Relaxed surfaces of ScCu (Pm-3m)

Miller indices refer to the conventional cell with roughly a = 3.2 Å. A slab's termination, or an adsorbate's site, needn't be the most stable one. Unless it was free, the lattice is the bulk crystal's, which may come from another functional.

A (110) slab (7 Cu and 7 Sc atoms), relaxed in r2SCAN+rVV10:
14
Lattice="3.2245 0 0 0 4.5602 0 0 0 28.5806" pbc="T T F"
Sc 0 0 7.379
Cu 1.612 2.28 7.696
Cu 1.612 0 9.54
Sc 0 2.28 9.781
Sc 0 0 11.984
Cu 1.612 2.28 12.095
Cu 1.612 0 14.29
Sc 0 2.28 14.29
Cu 1.612 2.28 16.485
Sc 0 0 16.597
Sc 0 2.28 18.8
Cu 1.612 0 19.04
Cu 1.612 2.28 20.884
Sc 0 0 21.201

A (211) slab (24 Cu and 24 Sc atoms), relaxed in r2SCAN+rVV10:
48
Lattice="5.5851 0 0 0 9.1204 0 0 0 30.697" pbc="T T F"
Sc 0.222 0 7.435
Cu 2.954 0 7.89
Sc 3.84 2.382 8.721
Sc 3.84 6.738 8.721
Cu 1.051 1.967 8.971
Cu 1.051 7.154 8.971
Cu 4.844 0 9.84
Sc 1.497 4.56 9.782
Sc 2.036 0 10.301
Cu 4.334 4.56 10.251
Cu 2.66 2.547 11.205
Cu 2.66 6.573 11.205
Sc 5.487 2.227 11.418
Sc 5.487 6.894 11.418
Cu 0.941 4.56 12.436
Sc 3.673 4.56 12.738
Sc 3.744 0 12.765
Cu 0.896 0 12.927
Sc 1.892 2.297 13.975
Sc 1.892 6.823 13.975
Cu 4.699 2.194 14.143
Cu 4.699 6.926 14.143
Sc 0.014 4.56 15.228
Cu 2.757 0 15.258
Cu 2.828 4.56 15.439
Sc 5.571 0 15.469
Cu 0.886 2.366 16.554
Cu 0.886 6.754 16.554
Sc 3.693 2.263 16.722
Sc 3.693 6.857 16.722
Cu 4.689 4.56 17.77
Sc 1.841 4.56 17.932
Sc 1.912 0 17.959
Cu 4.644 0 18.261
Sc 0.098 2.334 19.279
Sc 0.098 6.787 19.279
Cu 2.925 2.013 19.492
Cu 2.925 7.107 19.492
Cu 1.251 0 20.446
Sc 3.549 4.56 20.396
Sc 4.088 0 20.915
Cu 0.741 4.56 20.857
Cu 4.534 2.593 21.726
Cu 4.534 6.527 21.726
Sc 1.745 2.178 21.976
Sc 1.745 6.942 21.976
Cu 2.631 4.56 22.807
Sc 5.363 4.56 23.262

A (320) slab (30 Cu and 30 Sc atoms), relaxed in r2SCAN+rVV10:
60
Lattice="3.2245 0 0 0 23.2525 0 0 0 28.3149" pbc="T T F"
Cu 1.612 22.934 7.714
Sc 0 13.778 7.927
Sc 0 1.915 7.959
Cu 1.612 15.798 8.645
Cu 1.612 4.035 8.653
Sc 0 6.305 8.688
Sc 0 18.015 8.714
Cu 1.612 8.43 9.447
Sc 0 10.726 9.465
Cu 1.612 20.134 9.514
Sc 0 22.351 9.753
Cu 1.612 12.943 9.878
Cu 1.612 1.458 10.103
Sc 0 3.625 10.697
Sc 0 15.266 10.678
Cu 1.612 5.9 10.794
Cu 1.612 17.529 10.808
Sc 0 8.049 11.481
Sc 0 19.647 11.586
Cu 1.612 10.33 11.659
Cu 1.612 21.847 12.015
Sc 0 12.534 12.218
Sc 0 0.866 12.359
Cu 1.612 3.048 12.943
Cu 1.612 14.737 12.966
Sc 0 5.377 13.223
Sc 0 17.006 13.257
Cu 1.612 7.571 13.797
Cu 1.612 19.202 13.889
Sc 0 9.863 14.038
Sc 0 21.438 14.277
Cu 1.612 12.099 14.426
Cu 1.612 0.478 14.518
Sc 0 2.672 15.091
Sc 0 14.295 15.058
Cu 1.612 16.565 15.349
Cu 1.612 5.001 15.372
Sc 0 7.183 15.956
Sc 0 18.768 16.097
Cu 1.612 9.454 16.3
Sc 0 11.655 16.728
Cu 1.612 20.972 16.656
Sc 0 0 16.834
Cu 1.612 2.149 17.521
Cu 1.612 13.772 17.507
Sc 0 4.423 17.618
Sc 0 16.035 17.637
Cu 1.612 6.591 18.212
Cu 1.612 18.358 18.437
Sc 0 8.95 18.562
Cu 1.612 11.168 18.801
Sc 0 20.576 18.85
Cu 1.612 22.872 18.868
Sc 0 1.744 19.627
Sc 0 13.287 19.601
Cu 1.612 4.014 19.662
Cu 1.612 15.503 19.67
Sc 0 6.134 20.356
Sc 0 17.523 20.388
Cu 1.612 8.367 20.601

A (211) slab (12 Cu and 12 Sc atoms), relaxed in r2SCAN+rVV10:
24
Lattice="4.5602 0 0 0 5.5851 0 0 0 29.3805" pbc="T T F"
Sc 0 0.16 7.464
Cu 0 2.91 7.722
Sc 2.28 3.71 8.74
Cu 2.28 0.876 8.835
Cu 0 4.756 9.951
Sc 0 1.893 10.126
Cu 2.28 2.735 11.419
Sc 2.28 5.535 11.393
Cu 0 0.966 12.708
Sc 0 3.753 12.71
Sc 2.28 1.855 14.029
Cu 2.28 4.627 14.072
Cu 0 2.82 15.308
Sc 0 0.007 15.351
Cu 2.28 0.895 16.673
Sc 2.28 3.694 16.67
Sc 0 1.912 17.988
Cu 0 4.711 17.962
Sc 2.28 5.554 19.255
Cu 2.28 2.691 19.429
Cu 0 0.986 20.546
Sc 0 3.737 20.64
Cu 2.28 4.537 21.658
Sc 2.28 1.701 21.916

A (320) slab (15 Cu and 15 Sc atoms), relaxed in r2SCAN+rVV10 with the first 12 atoms held:
30
Lattice="3.2245 0 0 0 11.6262 0 0 0 27.8677" pbc="T T F"
Sc 0 8.049 11.474
Cu 1.612 10.285 11.922
Sc 0 0.894 12.369
Cu 1.612 3.13 12.816
Sc 0 5.366 13.263
Cu 1.612 7.602 13.71
Sc 0 9.838 14.157
Cu 1.612 0.447 14.605
Sc 0 2.683 15.052
Cu 1.612 4.919 15.499
Sc 0 7.155 15.946
Cu 1.612 9.39 16.393
Cu 1.612 11.314 7.645
Sc 0 1.929 7.94
Cu 1.612 4.076 8.598
Sc 0 6.351 8.692
Cu 1.612 8.531 9.395
Sc 0 10.767 9.697
Cu 1.612 1.481 10.131
Sc 0 3.655 10.641
Cu 1.612 5.899 10.824
Sc 0 11.624 16.803
Cu 1.612 2.168 17.449
Sc 0 4.414 17.652
Cu 1.612 6.691 18.302
Sc 0 8.924 18.657
Cu 1.612 11.205 18.824
Sc 0 1.708 19.59
Cu 1.612 3.929 19.689
Sc 0 5.983 20.324

A (100) slab (5 Cu and 5 Sc atoms), relaxed in r2SCAN+rVV10 with the first 4 atoms held:
10
Lattice="3.2245 0 0 0 3.2245 0 0 0 29.4104" pbc="T T F"
Sc 0 0 12.287
Cu 1.612 1.612 13.899
Sc 0 0 15.511
Cu 1.612 1.612 17.124
Cu 1.612 1.612 7.559
Sc 0 0 9.057
Cu 1.612 1.612 10.711
Sc 0 0 18.742
Cu 1.612 1.612 20.441
Sc 0 0 21.893
